Relaxed structures from a DFT study of interstitial H in amorphous In-Ga-Zn oxide (In:Ga:Zn = 10:1:1)

They can include metastable forms and reference structures, such as a clean host or a free molecule. Learned potentials proposed many of the starting structures, and made any amorphous part.

A periodic cell (Ga6HIn60O105Zn6, charge +1), relaxed in r2SCAN:
178
Lattice="13.4252 0 0 0 13.4252 0 0 0 13.4252" pbc="T T T"
O 5.877 0.327 0.247
O 11.44 12.473 0.185
In 10.435 3.315 0.28
O 12.398 4.008 0.348
In 0.543 2.598 0.548
O 2.034 0.451 0.605
O 0.849 6.422 0.613
In 9.068 6.086 0.762
O 9.856 1.422 0.892
O 3.209 9.363 0.852
In 2.736 7.269 0.976
In 4.017 13.242 1.106
In 6.22 2.314 1.249
O 11.07 6.881 1.183
O 0.994 11.098 1.422
O 3.94 5.586 1.482
O 4.217 1.971 1.64
In 7.328 12.763 1.555
In 12.835 5.48 1.741
In 12.397 10.582 1.731
In 5.934 5.992 1.772
O 10.466 9.733 1.846
In 11.254 0.293 1.911
In 3.171 3.714 1.923
O 9.521 4.321 1.861
In 5.573 9.844 1.906
O 13.122 1.39 2.043
O 1.113 3.87 2.259
O 5.531 11.985 2.296
In 1.026 13.125 2.349
O 6.378 4.043 2.524
O 7.23 1.186 2.644
O 7.981 6.384 2.687
O 5.631 7.815 2.687
O 9.06 12.47 2.702
In 2.328 10.081 2.778
O 2.928 12.256 2.778
O 7.481 9.732 2.865
O 2.349 7.829 2.956
In 11.144 7.906 3.033
O 12.499 12.319 2.956
O 12.85 9.043 3.101
In 8.281 4.351 3.482
Ga 7.649 8.014 3.526
In 9.303 10.548 3.516
O 12.637 6.367 3.609
O 4.301 9.923 3.668
In 0.448 2.634 3.818
O 10.738 0.981 3.86
In 8.675 0.762 4.006
O 1.587 0.947 4.03
O 12.101 3.657 3.95
O 3.561 3.593 4.064
Zn 5.358 4.113 4.238
O 9.511 8.421 4.174
In 4.431 12.02 4.244
In 4.066 7.888 4.287
H 4.716 1.381 4.446
In 0.675 7.886 4.363
O 1.557 9.762 4.701
O 4.72 5.918 4.845
O 8.918 2.845 4.917
In 11.766 12.911 4.902
O 4.893 0.587 4.968
Zn 10.918 2.613 5.069
O 10.457 11.364 5.084
O 6.98 4.595 5.241
O 7.185 7.767 5.299
In 2.803 5.092 5.374
In 12.675 5.064 5.405
O 1.094 3.865 5.494
O 2.392 7.148 5.515
Ga 1.828 0.121 5.619
O 0.182 12.534 5.712
O 8.191 13.305 5.775
O 5.538 11.541 5.929
O 2.847 12.06 5.895
O 8.161 10.162 5.95
O 13.367 6.854 6.154
O 11.969 1.375 6.29
In 6.224 9.626 6.341
Ga 7.914 3.463 6.421
In 6.077 6.346 6.412
O 4.696 8.213 6.358
In 0.99 10.666 6.429
In 6.32 0.221 6.524
O 11.135 4.207 6.549
O 10.588 7.084 6.525
In 9.016 8.361 6.465
In 9.239 11.7 6.776
O 12.674 9.546 6.912
Ga 12.193 7.843 7.149
O 1.591 1.058 7.16
O 6.818 2.218 7.206
In 1.85 3.072 7.549
O 8.54 4.761 7.549
O 2.661 5.187 7.537
In 2.812 7.821 7.474
In 13.033 0.077 7.63
In 3.95 11.371 7.624
O 2.431 9.852 7.842
O 7.181 7.588 7.924
O 10.997 12.399 7.854
In 11.746 2.814 8.003
In 10.421 5.607 8.008
O 0.077 4.003 8.059
O 5.714 4.99 8.105
O 5.173 13.075 8.128
O 10.014 9.507 8.167
O 0.316 11.696 8.234
O 5.693 10.217 8.347
Zn 11.799 10.624 8.309
O 3.682 2.592 8.521
O 8.141 12.27 8.484
O 10.028 1.855 8.743
O 12.203 6.937 8.784
In 5.849 2.91 8.955
O 13.043 1.52 9.096
In 0.567 5.637 9.122
In 7.534 5.794 9.118
O 4.149 7.317 9.112
Zn 6.421 11.879 9.218
In 3.894 5.186 9.263
O 1.451 7.544 9.289
In 9.68 13.33 9.303
In 3.745 0.636 9.424
O 3.074 12.089 9.447
In 5.954 8.503 9.55
O 10.928 4.255 9.636
O 9.425 6.626 9.676
In 1.349 11.017 9.844
O 7.513 3.868 10.134
In 9.671 8.776 10.067
O 12.569 10.165 10.106
O 5.607 1.287 10.206
In 9.318 2.924 10.393
O 2.091 4.663 10.353
In 13.117 8.199 10.575
O 7.656 9.071 10.739
O 4.732 3.989 10.787
O 6.411 6.54 10.751
In 3.04 8.067 10.774
In 12.269 1.361 10.905
O 11.134 12.991 10.862
O 8.587 0.854 10.951
O 4.605 9.414 10.989
In 11.004 5.788 11.104
O 13.175 6.054 11.138
O 2.756 1.205 11.163
O 6.305 11.872 11.157
O 1.516 9.409 11.301
Zn 3.075 3.086 11.399
O 11.148 7.865 11.391
O 9.952 10.29 11.727
O 0.832 12.046 11.739
In 6.68 0.64 11.799
O 10.704 2.277 11.845
In 6.418 4.526 11.878
In 11.985 11.298 11.863
Zn 7.363 7.505 12.101
Ga 4.98 10.853 12.071
Ga 1.647 0.237 12.23
In 7.918 10.65 12.173
In 1.415 5.407 12.294
O 3.008 6.789 12.342
O 0.185 1.382 12.354
O 9.698 4.907 12.454
In 9.888 0.209 12.592
O 6.942 2.728 12.793
O 3.614 11.827 12.825
In 1.895 10.562 13.045
O 2.221 3.62 13.127
O 8.246 12.471 13.123
O 12.534 9.745 13.179
O 8.723 7.981 13.312
In 10.659 8.749 13.305
O 6.198 10.147 13.341
O 6.946 5.864 13.398

A periodic cell (Ga6HIn60O105Zn6, charge +1), relaxed in HSE06:
178
Lattice="13.4252 0 0 0 13.4252 0 0 0 13.4252" pbc="T T T"
O 5.865 0.334 0.24
O 11.432 12.52 0.161
In 10.433 3.331 0.268
O 12.386 4.012 0.378
In 0.549 2.64 0.534
O 2.057 0.425 0.594
O 0.857 6.422 0.595
In 9.071 6.086 0.764
O 3.123 9.341 0.843
O 9.896 1.439 0.879
In 2.729 7.263 0.982
In 4.022 13.226 1.096
In 6.195 2.328 1.246
O 11.068 6.894 1.198
O 0.996 11.105 1.428
O 3.947 5.59 1.466
In 7.311 12.788 1.549
O 4.205 1.985 1.626
In 12.83 5.52 1.704
O 9.492 4.32 1.843
In 5.938 6.01 1.761
In 12.416 10.571 1.758
In 11.319 0.345 1.876
In 3.187 3.73 1.937
O 10.486 9.736 1.859
O 13.169 1.402 2.014
In 5.633 9.842 1.951
O 1.139 3.87 2.244
O 5.54 11.978 2.293
In 1.047 13.13 2.334
O 6.361 4.062 2.516
O 7.285 1.229 2.586
O 7.982 6.379 2.693
O 5.611 7.809 2.687
O 8.976 12.442 2.732
In 2.336 10.075 2.765
O 2.939 12.26 2.769
O 7.499 9.693 2.916
O 12.506 12.338 2.928
O 2.359 7.807 2.975
In 11.153 7.904 3.043
O 12.852 9.028 3.109
In 8.265 4.333 3.464
In 9.319 10.541 3.499
O 12.639 6.353 3.577
Ga 7.71 7.987 3.577
O 4.296 9.922 3.65
O 10.724 0.962 3.822
In 0.489 2.658 3.808
In 8.667 0.75 3.987
O 1.556 0.937 4.034
O 12.119 3.614 3.968
O 3.554 3.616 4.074
Zn 5.354 4.14 4.238
O 9.543 8.426 4.19
In 4.419 12.021 4.24
In 4.07 7.886 4.287
In 0.689 7.884 4.358
H 4.645 1.39 4.503
O 1.544 9.773 4.681
O 4.982 0.579 4.897
O 8.915 2.849 4.906
O 4.714 5.927 4.88
In 11.76 12.912 4.865
Zn 10.915 2.586 5.069
O 10.425 11.4 5.069
O 6.99 4.605 5.231
O 7.221 7.762 5.337
In 2.802 5.102 5.397
In 12.669 5.056 5.369
O 1.09 3.889 5.493
Ga 1.77 0.11 5.623
O 2.396 7.156 5.55
O 0.147 12.508 5.71
O 8.155 13.339 5.766
O 5.519 11.534 5.92
O 2.845 12.095 5.886
O 8.171 10.155 6.043
O 13.33 6.855 6.095
O 11.906 1.328 6.3
O 4.722 8.224 6.34
Ga 7.908 3.469 6.411
In 6.091 6.353 6.416
In 6.227 9.643 6.352
In 0.972 10.652 6.422
In 6.297 0.25 6.527
O 11.183 4.205 6.573
O 10.565 7.079 6.552
In 9.008 8.365 6.554
In 9.213 11.764 6.748
O 12.676 9.528 6.925
O 1.505 1.077 7.129
Ga 12.185 7.827 7.134
O 6.796 2.24 7.199
O 2.685 5.121 7.538
In 2.847 7.866 7.469
In 12.981 0.046 7.625
In 1.866 3.052 7.558
O 8.547 4.749 7.552
In 3.943 11.386 7.607
O 2.445 9.869 7.787
O 7.186 7.576 7.95
O 10.965 12.37 7.867
In 11.755 2.798 8.014
In 10.424 5.589 8.007
O 0.111 3.942 8.145
O 5.722 5.002 8.103
O 5.181 13.06 8.124
O 10.04 9.437 8.231
O 0.31 11.685 8.225
Zn 11.773 10.596 8.319
O 5.678 10.208 8.351
O 3.691 2.524 8.5
O 8.149 12.286 8.486
O 10.014 1.851 8.733
O 12.235 6.919 8.765
In 5.833 2.915 8.953
O 12.962 1.452 9.111
In 0.587 5.626 9.12
In 7.546 5.78 9.121
O 4.147 7.337 9.109
Zn 6.432 11.863 9.217
In 3.911 5.22 9.255
O 1.464 7.541 9.275
In 9.678 13.335 9.31
In 3.773 0.615 9.446
O 3.052 12.099 9.416
O 10.923 4.254 9.632
In 5.966 8.502 9.556
O 9.436 6.606 9.683
In 1.321 11.069 9.862
O 7.521 3.861 10.136
In 9.664 8.744 10.114
O 12.564 10.175 10.129
O 5.628 1.281 10.195
O 2.126 4.7 10.345
In 9.322 2.916 10.369
In 13.118 8.198 10.518
O 4.744 3.993 10.748
O 6.425 6.526 10.744
In 3.033 8.091 10.771
O 7.654 9.063 10.761
In 12.255 1.329 10.94
O 11.104 12.981 10.875
O 8.581 0.857 10.967
O 4.628 9.388 11.006
In 11.019 5.786 11.092
O 13.189 6.058 11.121
O 2.778 1.205 11.166
O 6.309 11.853 11.169
O 1.521 9.443 11.273
Zn 3.07 3.098 11.377
O 11.173 7.859 11.393
O 0.834 12.07 11.746
In 6.673 0.652 11.8
O 10.697 2.29 11.831
O 9.937 10.268 11.759
In 6.414 4.53 11.861
In 11.946 11.29 11.878
Zn 7.348 7.505 12.119
Ga 4.996 10.823 12.091
Ga 1.651 0.26 12.229
In 7.915 10.655 12.185
O 0.209 1.425 12.34
In 1.436 5.434 12.271
O 2.999 6.823 12.336
O 9.736 4.934 12.469
In 9.865 0.218 12.601
O 6.887 2.74 12.791
O 3.63 11.788 12.838
In 1.881 10.572 13.041
O 2.207 3.645 13.096
O 8.24 12.47 13.133
O 12.51 9.772 13.206
O 8.747 7.959 13.308
In 10.669 8.739 13.316
O 6.939 5.861 13.391
O 6.212 10.123 13.367

A periodic cell (Ga6In60O105Zn6), relaxed in r2SCAN:
177
Lattice="13.4252 0 0 0 13.4252 0 0 0 13.4252" pbc="T T T"
O 5.873 0.334 0.21
In 10.429 3.332 0.232
O 11.444 12.425 0.241
O 12.392 4.035 0.282
In 0.497 2.593 0.525
O 2.016 0.44 0.592
O 0.847 6.461 0.589
O 9.97 1.417 0.812
In 9.049 6.078 0.769
O 3.224 9.385 0.85
In 2.733 7.301 0.976
In 4.018 13.244 1.081
In 6.198 2.31 1.194
O 11.068 6.872 1.161
O 3.898 5.584 1.436
O 4.188 1.989 1.532
O 1.021 11.115 1.468
In 7.367 12.828 1.512
In 12.833 5.492 1.689
O 9.501 4.294 1.824
In 5.893 5.955 1.768
In 12.395 10.611 1.751
In 3.13 3.713 1.88
O 10.472 9.723 1.857
In 5.624 9.827 1.896
In 11.228 0.311 1.972
O 13.102 1.397 2.04
O 1.061 3.888 2.217
O 5.582 11.965 2.19
O 7.592 1.363 2.36
In 1.039 13.139 2.36
O 6.279 4.003 2.504
O 7.933 6.285 2.675
O 5.602 7.787 2.658
O 7.504 9.627 2.845
In 2.434 10.17 2.813
O 3.016 12.332 2.814
O 8.89 12.375 2.84
O 2.367 7.875 2.955
In 11.156 7.897 3.011
O 12.498 12.34 2.987
O 12.835 9.06 3.127
In 8.208 4.167 3.406
Ga 7.642 7.919 3.503
O 12.649 6.358 3.565
In 9.278 10.476 3.574
O 4.383 9.962 3.677
In 0.422 2.663 3.802
O 10.546 0.855 3.897
O 12.029 3.612 3.935
O 1.573 0.989 3.997
O 3.436 3.618 4.013
In 8.352 0.621 4.149
Zn 5.261 3.992 4.235
O 9.505 8.317 4.155
In 4.7 12.153 4.216
In 0.689 7.92 4.342
In 4.089 7.903 4.275
O 6.038 0.382 4.599
O 1.586 9.806 4.691
O 4.678 5.888 4.79
O 8.857 2.787 4.923
In 11.688 12.867 4.938
Zn 10.843 2.506 4.995
O 10.53 11.195 5.124
O 6.883 4.486 5.212
In 2.74 5.128 5.329
In 12.596 5.069 5.346
O 7.183 7.67 5.276
O 1.03 3.901 5.477
O 2.383 7.189 5.51
Ga 1.818 0.139 5.566
O 0.193 12.521 5.686
O 3.019 12.24 5.815
O 8.17 10.085 5.917
O 5.546 11.414 5.992
O 13.352 6.841 6.101
O 8.496 13.288 6.085
O 11.975 1.349 6.249
Ga 7.888 3.447 6.411
In 6.055 6.258 6.359
O 4.711 8.135 6.358
In 9.006 8.262 6.407
In 6.25 9.527 6.406
In 1.011 10.676 6.421
O 11.109 4.188 6.532
O 10.622 7.057 6.504
In 6.498 0.141 6.59
O 12.742 9.525 6.948
In 9.341 11.494 6.876
O 1.574 1.086 7.103
Ga 12.215 7.831 7.133
O 6.896 2.188 7.295
In 1.846 3.082 7.529
O 8.506 4.827 7.463
O 2.655 5.179 7.509
In 2.834 7.836 7.466
In 13.062 0.07 7.601
In 4.003 11.395 7.562
O 2.483 9.878 7.784
In 11.768 2.796 7.94
O 7.175 7.603 7.891
O 11.082 12.373 7.872
In 10.419 5.588 7.985
O 0.078 4.001 8.073
O 5.707 4.987 8.096
O 10.053 9.498 8.114
O 0.385 11.704 8.229
O 5.271 13.059 8.158
Zn 11.882 10.617 8.331
O 5.694 10.175 8.385
O 3.684 2.58 8.506
O 8.271 12.01 8.659
O 10.093 1.83 8.753
O 12.216 6.941 8.774
In 5.849 2.911 8.956
O 13.08 1.522 9.056
In 0.57 5.649 9.107
In 7.537 5.812 9.083
O 4.148 7.308 9.116
In 3.885 5.181 9.241
Zn 6.46 11.805 9.239
O 1.457 7.564 9.271
In 9.711 13.306 9.275
In 3.781 0.627 9.421
O 3.115 12.09 9.403
O 10.915 4.265 9.61
O 9.431 6.649 9.633
In 5.962 8.479 9.573
In 1.398 11.031 9.853
In 9.681 8.801 10.036
O 7.526 3.89 10.098
O 12.601 10.178 10.122
O 5.595 1.315 10.237
O 2.091 4.676 10.339
In 9.314 2.915 10.356
In 13.127 8.205 10.57
O 6.434 6.55 10.737
O 7.679 9.066 10.737
In 12.269 1.404 10.848
O 4.73 4.003 10.775
In 3.042 8.065 10.772
O 8.613 0.849 10.917
O 11.175 12.997 10.865
O 4.611 9.398 11.004
O 2.734 1.206 11.134
In 10.994 5.802 11.077
O 13.177 6.066 11.126
O 6.306 11.864 11.176
O 1.533 9.42 11.302
Zn 3.075 3.085 11.383
O 11.149 7.879 11.372
O 9.974 10.295 11.725
O 0.847 12.042 11.74
In 6.716 0.632 11.779
O 10.714 2.315 11.792
In 6.432 4.534 11.853
In 12.012 11.304 11.886
Zn 7.359 7.519 12.118
Ga 4.991 10.832 12.089
Ga 1.632 0.25 12.219
In 7.936 10.659 12.156
O 0.151 1.367 12.335
In 1.415 5.417 12.287
O 3.008 6.796 12.341
O 9.681 4.936 12.431
In 9.943 0.198 12.565
O 6.961 2.735 12.745
O 3.619 11.818 12.815
O 2.183 3.611 13.096
In 1.89 10.566 13.068
O 8.278 12.489 13.09
O 12.562 9.742 13.198
O 8.735 7.975 13.319
In 10.668 8.753 13.304
O 6.229 10.086 13.312
O 6.921 5.87 13.388

A periodic cell (Ga6HIn60O105Zn6, charge -1), relaxed in r2SCAN:
178
Lattice="13.4252 0 0 0 13.4252 0 0 0 13.4252" pbc="T T T"
O 6.289 10.279 0.016
O 11.45 12.418 0.141
O 5.805 0.3 0.2
In 10.421 3.28 0.16
O 12.397 3.889 0.322
In 0.443 2.361 0.551
O 1.863 0.401 0.695
O 0.746 6.219 0.671
O 9.913 1.381 0.8
In 9.053 6.046 0.752
O 3.027 9.206 0.797
In 2.585 7.125 0.997
In 6.157 2.255 1.229
O 11.026 6.841 1.153
In 3.932 13.195 1.161
O 0.965 11.073 1.437
In 7.251 12.717 1.459
O 3.842 5.486 1.559
O 4.155 1.92 1.654
In 12.384 10.561 1.693
In 3.029 3.609 1.849
O 9.409 4.225 1.756
In 5.851 5.943 1.753
O 10.461 9.683 1.761
In 12.809 5.201 1.886
In 11.097 0.172 1.977
In 5.578 9.856 2.004
O 12.964 1.279 2.131
O 1.02 3.659 2.25
O 5.471 11.979 2.317
O 6.23 3.984 2.511
O 7.232 1.13 2.562
O 9.012 12.43 2.583
In 0.914 13.054 2.592
O 7.917 6.311 2.659
O 5.567 7.757 2.7
In 2.28 9.967 2.729
O 2.84 12.174 2.824
O 7.466 9.652 2.893
O 2.295 7.71 3
In 11.16 7.886 2.979
O 12.33 12.222 2.969
O 12.842 9.08 3.141
In 8.168 4.264 3.402
In 9.305 10.487 3.385
Ga 7.634 7.925 3.536
O 12.614 6.421 3.566
O 11.948 3.805 3.698
O 4.245 9.861 3.678
O 1.723 1.129 3.887
In 0.218 2.551 3.94
In 8.562 0.657 4.019
O 10.638 0.865 4.015
O 9.493 8.362 4.127
O 3.528 3.356 4.299
Zn 5.316 3.978 4.308
In 3.987 7.786 4.336
In 0.637 7.883 4.447
In 4.127 11.956 4.44
Zn 10.77 2.719 4.747
O 8.809 2.762 4.738
O 1.707 9.67 4.723
O 4.648 0.595 4.886
Ga 3.144 1.636 4.933
O 4.602 5.767 4.928
O 10.253 11.359 4.986
O 0.889 4.18 5.14
In 11.719 12.808 5.105
O 6.948 4.45 5.227
In 12.518 5.206 5.334
O 7.141 7.628 5.286
O 0.238 12.368 5.319
In 2.692 4.993 5.595
O 2.319 7.08 5.65
O 7.93 13.265 5.786
O 12.635 1.458 5.85
O 5.416 11.456 5.98
O 8.062 10.009 6.074
O 13.177 6.99 6.176
O 2.721 12.18 6.227
In 1.062 10.707 6.348
In 6.02 0.289 6.44
O 11.114 4.026 6.407
In 6.13 6.149 6.407
O 4.638 8.127 6.38
In 6.13 9.529 6.421
Ga 7.981 3.294 6.481
O 10.554 6.945 6.454
In 8.938 8.195 6.456
O 2.289 1.785 6.58
In 9.046 11.674 6.675
In 0.939 0.224 6.831
O 12.741 9.629 6.897
O 6.44 2.29 7.043
Ga 11.974 8.008 7.217
O 8.364 5.01 7.32
H 9.023 2.456 7.411
In 2.793 7.841 7.547
O 10.89 12.425 7.463
In 12.141 2.569 7.567
O 2.702 5.056 7.712
In 3.929 11.366 7.74
O 0.098 4.087 7.906
In 10.353 5.442 7.881
O 7.103 7.596 7.93
O 10.256 9.209 8.029
O 2.364 9.853 7.961
Zn 11.981 10.929 8.118
O 0.393 11.999 8.084
O 5.675 4.966 8.226
O 5.261 13.019 8.236
In 1.903 3.024 8.266
O 5.648 10.18 8.426
O 8.345 11.992 8.647
O 0.336 1.51 8.74
O 12.193 7.011 8.8
O 10.886 1.649 8.971
O 3.739 2.415 8.986
In 5.863 2.885 8.97
In 0.492 5.667 9.07
In 7.546 5.791 9.109
O 4.132 7.336 9.217
Zn 6.536 11.814 9.21
In 9.896 13.213 9.189
O 1.477 7.482 9.324
O 10.911 4.286 9.533
In 3.923 5.234 9.459
O 9.426 6.626 9.614
In 5.95 8.475 9.614
O 3.117 12.036 9.606
In 1.291 11.062 9.727
In 4.019 0.462 9.784
In 9.704 8.776 9.973
O 12.621 10.249 9.953
O 7.653 3.804 10.063
In 9.523 2.835 10.235
O 5.866 1.286 10.284
O 2.015 4.444 10.305
In 12.478 1.345 10.458
In 13.116 8.23 10.467
O 8.774 0.84 10.748
O 7.701 9.069 10.715
O 11.347 12.942 10.731
O 6.453 6.498 10.765
In 3.015 8.07 10.884
O 4.782 4.028 10.959
In 10.966 5.808 11.001
O 13.137 6.002 11.09
O 4.664 9.316 11.173
O 1.47 9.409 11.241
O 6.292 11.835 11.158
O 11.172 7.888 11.325
O 3.022 1.064 11.495
Zn 3.166 2.998 11.493
O 10.904 2.235 11.732
O 9.983 10.29 11.665
O 0.839 12.009 11.727
In 12.041 11.267 11.822
In 6.918 0.599 11.857
In 6.608 4.428 11.872
O 0.24 1.407 12.1
Zn 7.41 7.469 12.077
In 7.961 10.685 12.121
Ga 5.001 10.844 12.157
Ga 1.633 0.184 12.281
In 1.253 5.24 12.301
O 2.847 6.651 12.325
O 9.685 4.912 12.387
In 10.103 0.252 12.457
O 7.098 2.651 12.845
O 3.588 11.734 12.931
In 1.81 10.51 13.03
O 8.29 12.61 12.975
O 2.149 3.506 13.144
O 12.566 9.699 13.133
O 8.726 7.957 13.293
In 10.686 8.678 13.253
O 6.929 5.813 13.408

A periodic cell (Ga6HIn60O105Zn6, charge -1), relaxed in HSE06:
178
Lattice="13.4252 0 0 0 13.4252 0 0 0 13.4252" pbc="T T T"
O 6.941 5.807 0.01
O 6.284 10.194 0.019
O 11.437 12.444 0.145
O 5.797 0.309 0.227
In 10.4 3.279 0.194
O 12.354 3.935 0.3
In 0.387 2.429 0.43
O 0.857 6.295 0.518
O 1.941 0.411 0.657
In 9.06 6.039 0.743
O 9.929 1.382 0.839
O 2.972 9.219 0.782
In 2.712 7.151 0.958
O 11.073 6.827 1.107
In 3.954 13.155 1.144
In 6.164 2.265 1.255
In 3.046 3.619 1.419
O 3.911 5.447 1.383
O 0.998 11.108 1.425
In 7.241 12.727 1.485
O 4.162 1.964 1.642
O 9.39 4.245 1.748
In 12.857 5.384 1.662
In 12.432 10.57 1.7
In 5.893 5.926 1.804
O 10.508 9.701 1.76
In 11.212 0.209 1.939
O 13.052 1.315 2.03
O 1.097 3.746 2.046
In 5.639 9.794 2.045
O 5.5 11.914 2.285
O 5.315 7.736 2.507
In 0.995 13.105 2.53
O 7.243 1.14 2.567
O 6.254 3.971 2.562
O 8.944 12.371 2.615
O 7.919 6.294 2.714
In 2.294 9.974 2.723
O 2.884 12.199 2.807
In 11.234 7.872 2.928
O 2.327 7.671 2.972
O 12.925 9.004 3.01
O 7.479 9.511 2.99
O 12.432 12.249 2.953
In 8.212 4.212 3.431
In 9.309 10.457 3.377
O 12.64 6.34 3.464
In 0.381 2.689 3.718
Ga 7.901 7.857 3.695
O 4.24 9.852 3.682
O 11.991 3.644 3.792
O 10.673 0.783 3.924
O 1.721 1.169 3.901
In 8.606 0.653 3.985
O 9.652 8.371 4.091
Zn 5.329 3.879 4.347
In 4.021 7.76 4.294
In 0.695 7.832 4.359
In 4.161 11.925 4.438
O 8.915 2.732 4.744
O 1.582 9.688 4.666
Zn 10.901 2.529 4.918
O 3.653 3.241 4.857
O 4.686 5.77 4.88
O 4.598 0.545 4.979
O 0.992 4.223 5.029
O 10.231 11.335 4.994
In 11.683 12.748 5.043
Ga 3.056 1.521 5.139
O 7.008 4.373 5.234
In 12.57 5.113 5.246
O 7.267 7.584 5.384
O 0.177 12.477 5.455
In 2.776 5.008 5.62
O 2.366 7.09 5.653
O 7.967 13.311 5.756
O 5.537 11.506 5.93
O 13.166 6.941 6.012
O 8.074 10.01 6.103
O 2.797 11.955 6.099
O 12.218 1.439 6.157
O 4.684 8.159 6.319
In 1.041 10.761 6.328
In 6.062 0.273 6.441
In 6.231 6.077 6.371
In 6.123 9.584 6.363
Ga 8.046 3.278 6.497
O 11.12 4.199 6.454
O 10.499 7.134 6.565
O 2.08 1.565 6.723
In 9.014 11.712 6.68
In 8.868 8.294 6.845
O 12.718 9.631 6.903
In 0.457 0.326 7.072
O 6.547 2.246 7.132
Ga 12.098 7.958 7.102
O 8.342 5.051 7.347
H 9.169 2.539 7.386
In 2.857 7.914 7.502
O 10.819 12.37 7.564
O 2.685 5.036 7.71
In 3.906 11.358 7.71
In 11.937 2.763 7.772
O 0.108 4.099 7.863
In 10.33 5.543 7.881
O 7.136 7.614 8.03
O 2.324 9.857 7.96
O 0.331 11.965 8.14
In 1.866 3.01 8.217
O 5.692 4.973 8.194
Zn 11.851 10.822 8.177
O 5.199 13.02 8.2
O 10.081 9.435 8.254
O 5.622 10.18 8.392
O 8.204 12.165 8.577
O 12.253 7.036 8.725
O 0.182 1.601 8.862
O 3.688 2.424 8.99
In 5.847 2.881 8.988
In 0.546 5.688 8.992
O 10.761 1.646 9.081
In 7.544 5.782 9.154
O 4.156 7.367 9.169
Zn 6.459 11.828 9.221
In 9.811 13.211 9.225
O 1.504 7.494 9.288
In 3.944 5.278 9.391
O 10.889 4.278 9.493
O 9.443 6.632 9.642
In 5.96 8.509 9.618
O 3.085 12.018 9.566
In 3.969 0.442 9.721
In 1.271 11.043 9.729
O 12.601 10.226 10.001
O 7.636 3.808 10.098
In 9.685 8.772 10.124
O 2.041 4.503 10.24
O 5.798 1.27 10.287
In 9.477 2.852 10.322
In 13.117 8.218 10.414
In 12.373 1.302 10.529
O 8.718 0.851 10.835
O 6.455 6.486 10.793
In 3.021 8.106 10.821
O 7.668 9.063 10.794
O 11.252 12.915 10.777
O 4.793 4.041 10.865
In 10.992 5.785 10.999
O 13.152 5.997 11.011
O 4.664 9.324 11.145
O 1.466 9.401 11.226
O 6.284 11.82 11.184
Zn 3.148 2.971 11.264
O 2.957 1.048 11.406
O 11.207 7.86 11.351
O 0.83 11.997 11.726
O 10.865 2.234 11.787
O 9.958 10.27 11.764
In 12.032 11.273 11.84
In 6.853 0.604 11.864
In 6.551 4.46 11.881
O 0.189 1.337 12.118
Zn 7.348 7.491 12.148
In 1.36 5.334 12.157
In 7.935 10.691 12.171
Ga 5.003 10.81 12.178
Ga 1.63 0.169 12.27
O 2.962 6.685 12.255
O 9.716 4.896 12.38
In 10.036 0.239 12.504
O 7.006 2.679 12.847
O 2.101 3.502 12.927
O 3.592 11.71 12.919
In 1.795 10.505 13.017
O 8.246 12.602 13.011
O 12.568 9.732 13.148
O 8.771 7.917 13.296
In 10.705 8.695 13.266
